Relaxed point defects in Lu3Zr4N8 (C2/m)

Each is one defect in a periodic cell, named by the atoms that it adds and removes. Nearby atoms may have rearranged, and its site needn't be the most stable one. Unless it was free, the lattice is the bulk crystal's, which may come from another functional.

One N vacancy (Lu12N31Zr16, net moment 1 μB), relaxed in r2SCAN:
59
Lattice="0 -9.253 0 -9.1554 4.6265 4.6569 -18.3921 18.5059 0.0197" pbc="T T T"
Lu -4.591 -4.626 0.022
Lu -6.895 -2.295 0.016
N -4.6 -2.289 0.008
Lu -9.18 0 0.015
Zr -4.609 0 0.012
Lu -0.157 0 0.032
N -9.192 2.341 0.014
Lu -6.895 2.295 0.016
N -4.6 2.289 0.008
Zr -9.208 4.626 0.039
N -9.192 6.912 0.014
N -13.794 6.98 0.017
Zr -13.591 9.253 0.038
N -13.794 11.525 0.017
N -18.388 11.587 0.022
Lu -16.097 11.699 0.043
Lu -16.097 16.06 0.043
N -18.388 16.172 0.022
N -2.245 -4.626 0.138
N -6.839 0 0.147
N -11.42 4.626 0.146
Zr -9.174 -2.322 2.344
Zr -6.875 0 2.31
N -4.667 0 2.29
Zr -13.765 2.316 2.33
Zr -9.174 2.322 2.344
N -11.484 2.429 2.333
Zr -11.491 4.626 2.334
N -9.261 4.626 2.318
N -11.484 6.824 2.333
Zr -13.765 6.937 2.33
N -16.073 7.082 2.313
N -13.892 9.253 2.263
N -16.073 11.424 2.313
Zr -18.378 11.569 2.338
N -20.66 11.684 2.346
Zr -20.649 13.879 2.321
N -18.47 13.879 2.308
N -20.66 16.075 2.346
Zr -18.378 16.19 2.338
N -6.874 -2.203 2.359
N -9.088 0 2.375
N -6.874 2.203 2.359
N -13.678 4.626 2.372
N -18.258 9.253 2.359
Zr -22.971 11.575 2.36
N -22.877 13.879 2.422
Zr -22.971 16.184 2.36
Zr -16.079 9.253 2.462
N -11.497 4.626 4.527
N -16.097 9.253 4.508
N -20.719 13.879 4.549
N -25.299 18.506 4.545
Zr -9.218 0 4.621
Lu -22.9 9.253 4.647
Lu -11.479 2.306 4.654
Lu -11.479 6.947 4.654
Lu -20.621 6.972 4.661
Lu -20.621 11.534 4.661
